Relaxed structures: Ge0.875Sn0.125/Si0.75Ge0.25 on Si0.5Ge0.5(001)

Each layer is strained to the substrate's lattice, and an alloy is one quasirandom cell.

A superlattice of the two layers (Ge54Si37Sn5), relaxed in r2SCAN:
96
Lattice="7.8362 0 0 0 7.8362 0 0 0 34.1103" pbc="T T T"
Ge 3.933 3.912 0.725
Ge 7.824 3.968 0.724
Ge 0.012 7.777 0.757
Ge 3.914 7.835 0.758
Ge 1.953 3.945 2.135
Ge 5.887 3.935 2.199
Ge 1.956 7.805 2.208
Ge 5.889 7.808 2.203
Ge 1.879 1.989 3.532
Ge 5.966 1.954 3.609
Ge 1.983 5.839 3.656
Ge 5.86 5.87 3.696
Ge 0.049 1.981 5.095
Sn 3.88 1.976 5.111
Ge 0.024 5.851 5.091
Ge 3.9 5.84 5.169
Ge 0.103 7.824 6.493
Ge 0.027 3.928 6.59
Ge 3.793 7.758 6.625
Ge 3.906 3.971 6.725
Sn 5.906 0.051 8.042
Ge 5.924 3.898 8.062
Ge 1.926 3.95 8.144
Ge 1.906 7.794 8.129
Ge 1.879 1.952 9.533
Ge 5.977 2.059 9.609
Ge 1.935 5.874 9.663
Sn 5.871 5.811 9.757
Ge 0.029 1.982 11.119
Sn 3.907 1.978 11.126
Ge 0.102 5.863 11.226
Ge 3.793 5.859 11.252
Ge 0.017 0.01 12.593
Ge 0.048 3.914 12.635
Ge 3.899 7.781 12.712
Ge 3.868 3.973 12.756
Ge 5.915 3.953 14.085
Ge 1.918 7.832 14.111
Ge 5.916 7.804 14.083
Ge 1.916 3.927 14.178
Ge 1.868 1.94 15.536
Ge 5.964 1.96 15.479
Ge 1.926 5.9 15.604
Ge 5.908 5.879 15.592
Ge 7.825 1.949 17.044
Sn 3.927 1.952 17.041
Ge 3.917 5.889 17.025
Ge 7.834 5.891 17.083
Si 0.024 3.913 18.438
Si 7.828 0.008 18.478
Si 3.889 4.018 18.496
Si 3.922 7.739 18.526
Si 1.947 3.94 19.83
Ge 5.885 3.921 19.813
Si 1.954 7.817 19.832
Si 5.878 7.834 19.835
Si 1.992 1.959 21.148
Si 5.84 1.942 21.171
Si 1.939 5.88 21.208
Ge 5.896 5.898 21.251
Ge 0.001 1.95 22.507
Si 3.913 1.977 22.537
Si 0.035 5.884 22.593
Si 3.883 5.861 22.572
Ge 3.914 0.009 23.94
Ge 0.028 3.923 23.945
Si 3.892 3.91 23.911
Ge 0.004 7.829 23.975
Si 1.967 0.029 25.334
Si 1.992 3.888 25.309
Ge 5.844 3.918 25.327
Si 5.87 0.001 25.351
Si 5.872 1.939 26.703
Si 1.968 1.96 26.676
Ge 1.97 5.876 26.678
Si 5.871 5.898 26.707
Si 0.014 1.958 28.024
Si 3.908 1.952 28.033
Si 3.937 5.883 28.061
Si 7.822 5.878 28.053
Si 0.01 0.009 29.387
Si 3.912 0.007 29.39
Si 0.026 3.909 29.373
Si 3.896 3.91 29.366
Si 5.875 0.03 30.711
Si 1.968 3.916 30.739
Ge 5.873 3.884 30.725
Si 1.965 7.835 30.744
Si 5.857 1.924 32.106
Si 1.984 1.956 32.086
Si 1.97 5.876 32.091
Ge 5.87 5.91 32.096
Si 0.023 5.883 33.427
Ge 0.004 1.945 33.463
Si 3.919 1.946 33.454
Si 3.899 5.884 33.469
